Relaxed structures: CaAuAl4Ge2

In CaAuAl4Ge2, one Al atom in 16 (next to 1 Au and 3 Ge) was replaced by In or Pb. All runs used one cell of 32 atoms, in which the atoms and the lattice relaxed.

CaAuAl4Ge2 (R-3m), relaxed in r2SCAN+SOC:
{"group": "R-3m", "cell": {"a": 4.18, "c": 32.064}, "sites": [["Al", "6c", 0, 0, 0.1944], ["Al", "6c", 0, 0, 0.4184], ["Au", "3b", 0, 0, 0.5], ["Ca", "3a", 0, 0, 0], ["Ge", "6c", 0, 0, 0.2751]]}

CaAuAl4Ge2 (R-3m), relaxed in HSE06:
{"group": "R-3m", "cell": {"a": 4.186, "c": 32.207}, "sites": [["Al", "6c", 0, 0, 0.1946], ["Al", "6c", 0, 0, 0.4183], ["Au", "3b", 0, 0, 0.5], ["Ca", "3a", 0, 0, 0], ["Ge", "6c", 0, 0, 0.2751]]}

In substituting for Al (next to 1 Au and 3 Ge) in CaAuAl4Ge2 (R-3m), 1 in 16, relaxed in r2SCAN:
{"group": "R3m", "cell": {"a": 8.404, "c": 32.163}, "sites": [["Al", "3a", 0, 0, 0.0824], ["Al", "3a", 0, 0, 0.3063], ["Al", "3a", 0, 0, 0.6946], ["Al", "9b", 0.0006, 0.5003, 0.9188], ["Al", "9b", 0.002, 0.501, 0.3059], ["Al", "9b", 0.1669, 0.3339, 0.4152], ["Al", "9b", 0.1669, 0.3339, 0.0277], ["Au", "3a", 0, 0, 0.0019], ["Au", "9b", 0, 0.5, 0.0003], ["Ca", "3a", 0, 0, 0.4978], ["Ca", "9b", 0.1668, 0.3336, 0.8335], ["Ge", "3a", 0, 0, 0.2254], ["Ge", "3a", 0, 0, 0.7754], ["Ge", "9b", 0.0005, 0.5003, 0.775], ["Ge", "9b", 0.0155, 0.5078, 0.2239], ["In", "3a", 0, 0, 0.9153]]}

In substituting for Al (next to 1 Au and 3 Ge) in CaAuAl4Ge2 (R-3m), 1 in 16, relaxed in PBEsol:
{"group": "R3m", "cell": {"a": 8.383, "c": 31.905}, "sites": [["Al", "3a", 0, 0, 0.1949], ["Al", "3a", 0, 0, 0.5828], ["Al", "3a", 0, 0, 0.8061], ["Al", "9b", 0.0009, 0.5005, 0.4183], ["Al", "9b", 0.0017, 0.5009, 0.8056], ["Al", "9b", 0.1669, 0.3338, 0.528], ["Al", "9b", 0.1669, 0.3338, 0.9159], ["Au", "3a", 0, 0, 0.5017], ["Au", "9b", 0, 0.5, 0.5004], ["Ca", "3a", 0, 0, 0.9975], ["Ca", "9b", 0.1667, 0.3334, 0.3336], ["Ge", "3a", 0, 0, 0.2766], ["Ge", "3a", 0, 0, 0.7242], ["Ge", "9b", 0.0009, 0.5004, 0.2762], ["Ge", "9b", 0.0158, 0.5079, 0.7226], ["In", "3a", 0, 0, 0.4145]]}

In substituting for Al (next to 1 Au and 3 Ge) in CaAuAl4Ge2 (R-3m), 1 in 16, relaxed in r2SCAN+SOC:
{"group": "R3m", "cell": {"a": 8.398, "c": 32.139}, "sites": [["Al", "3a", 0, 0, 0.0821], ["Al", "3a", 0, 0, 0.3064], ["Al", "3a", 0, 0, 0.6945], ["Al", "9b", 0.0008, 0.5004, 0.919], ["Al", "9b", 0.002, 0.501, 0.306], ["Al", "9b", 0.1669, 0.3338, 0.0276], ["Al", "9b", 0.1669, 0.3338, 0.4151], ["Au", "3a", 0, 0, 0.0018], ["Au", "9b", 0.0001, 0.5, 0.0003], ["Ca", "3a", 0, 0, 0.4977], ["Ca", "9b", 0.1668, 0.3336, 0.8335], ["Ge", "3a", 0, 0, 0.2255], ["Ge", "3a", 0, 0, 0.7753], ["Ge", "9b", 0.0006, 0.5003, 0.7749], ["Ge", "9b", 0.0157, 0.5078, 0.224], ["In", "3a", 0, 0, 0.9153]]}

In substituting for Al (next to 1 Au and 3 Ge) in CaAuAl4Ge2 (R-3m), 1 in 16, relaxed in HSE06:
{"group": "R3m", "cell": {"a": 8.411, "c": 32.273}, "sites": [["Al", "3a", 0, 0, 0.0823], ["Al", "3a", 0, 0, 0.3062], ["Al", "3a", 0, 0, 0.6946], ["Al", "9b", 0.0008, 0.5004, 0.9189], ["Al", "9b", 0.0021, 0.5011, 0.3058], ["Al", "9b", 0.1669, 0.3338, 0.4152], ["Al", "9b", 0.167, 0.3339, 0.0278], ["Au", "3a", 0, 0, 0.0018], ["Au", "9b", 0.0001, 0.5001, 0.0003], ["Ca", "3a", 0, 0, 0.4977], ["Ca", "9b", 0.1667, 0.3334, 0.8335], ["Ge", "3a", 0, 0, 0.2254], ["Ge", "3a", 0, 0, 0.7752], ["Ge", "9b", 0.0006, 0.5003, 0.7749], ["Ge", "9b", 0.0155, 0.5077, 0.224], ["In", "3a", 0, 0, 0.9155]]}

Pb substituting for Al (next to 1 Au and 3 Ge) in CaAuAl4Ge2 (R-3m), 1 in 16, relaxed in r2SCAN:
{"group": "R3m", "cell": {"a": 8.425, "c": 32.321}, "sites": [["Al", "3a", 0, 0, 0.3047], ["Al", "3a", 0, 0, 0.6923], ["Al", "3a", 0, 0, 0.9188], ["Al", "9b", 0.0002, 0.5001, 0.3059], ["Al", "9b", 0.0015, 0.5007, 0.9182], ["Al", "9b", 0.1687, 0.3374, 0.4128], ["Al", "9b", 0.1701, 0.3402, 0.0263], ["Au", "3a", 0, 0, 0.9987], ["Au", "9b", 0.1667, 0.3334, 0.3323], ["Ca", "3a", 0, 0, 0.5063], ["Ca", "9b", 0.0031, 0.5016, 0.5003], ["Ge", "3a", 0, 0, 0.2238], ["Ge", "3a", 0, 0, 0.7739], ["Ge", "9b", 0.1681, 0.3361, 0.559], ["Ge", "9b", 0.1814, 0.3628, 0.1101], ["Pb", "3a", 0, 0, 0.0867]]}

Pb substituting for Al (next to 1 Au and 3 Ge) in CaAuAl4Ge2 (R-3m), 1 in 16, relaxed in PBEsol:
{"group": "R3m", "cell": {"a": 8.406, "c": 32.046}, "sites": [["Al", "3a", 0, 0, 0.1923], ["Al", "3a", 0, 0, 0.4186], ["Al", "3a", 0, 0, 0.8041], ["Al", "9b", 0.0017, 0.5009, 0.4173], ["Al", "9b", 0.1668, 0.3336, 0.139], ["Al", "9b", 0.1687, 0.3374, 0.9132], ["Al", "9b", 0.1699, 0.3399, 0.527], ["Au", "3a", 0, 0, 0.4993], ["Au", "9b", 0.0004, 0.5002, 0.4988], ["Ca", "3a", 0, 0, 0.0069], ["Ca", "9b", 0.0032, 0.5016, 0], ["Ge", "3a", 0, 0, 0.2748], ["Ge", "3a", 0, 0, 0.7223], ["Ge", "9b", 0.1685, 0.337, 0.0579], ["Ge", "9b", 0.1825, 0.365, 0.6114], ["Pb", "3a", 0, 0, 0.588]]}

Pb substituting for Al (next to 1 Au and 3 Ge) in CaAuAl4Ge2 (R-3m), 1 in 16, relaxed in r2SCAN+SOC:
{"group": "R3m", "cell": {"a": 8.418, "c": 32.276}, "sites": [["Al", "3a", 0, 0, 0.3048], ["Al", "3a", 0, 0, 0.692], ["Al", "3a", 0, 0, 0.9191], ["Al", "9b", 0.0001, 0.5, 0.3061], ["Al", "9b", 0.0015, 0.5007, 0.9183], ["Al", "9b", 0.1688, 0.3376, 0.4126], ["Al", "9b", 0.1701, 0.3402, 0.0261], ["Au", "3a", 0, 0, 0.9989], ["Au", "9b", 0.1667, 0.3333, 0.3323], ["Ca", "3a", 0, 0, 0.5064], ["Ca", "9b", 0.003, 0.5015, 0.5003], ["Ge", "3a", 0, 0, 0.2239], ["Ge", "3a", 0, 0, 0.7737], ["Ge", "9b", 0.1682, 0.3363, 0.5592], ["Ge", "9b", 0.1815, 0.3629, 0.1099], ["Pb", "3a", 0, 0, 0.0867]]}

Pb substituting for Al (next to 1 Au and 3 Ge) in CaAuAl4Ge2 (R-3m), 1 in 16, relaxed in HSE06:
{"group": "R3m", "cell": {"a": 8.428, "c": 32.456}, "sites": [["Al", "3a", 0, 0, 0.1921], ["Al", "3a", 0, 0, 0.4192], ["Al", "3a", 0, 0, 0.8045], ["Al", "9b", 0.0001, 0.5, 0.806], ["Al", "9b", 0.0016, 0.5008, 0.4183], ["Al", "9b", 0.1688, 0.3377, 0.9125], ["Al", "9b", 0.1703, 0.3405, 0.5263], ["Au", "3a", 0, 0, 0.4991], ["Au", "9b", 0.0002, 0.5001, 0.4989], ["Ca", "3a", 0, 0, 0.0067], ["Ca", "9b", 0.0035, 0.5017, 0.0003], ["Ge", "3a", 0, 0, 0.2736], ["Ge", "3a", 0, 0, 0.7238], ["Ge", "9b", 0.1682, 0.3365, 0.0593], ["Ge", "9b", 0.1813, 0.3627, 0.6099], ["Pb", "3a", 0, 0, 0.5865]]}
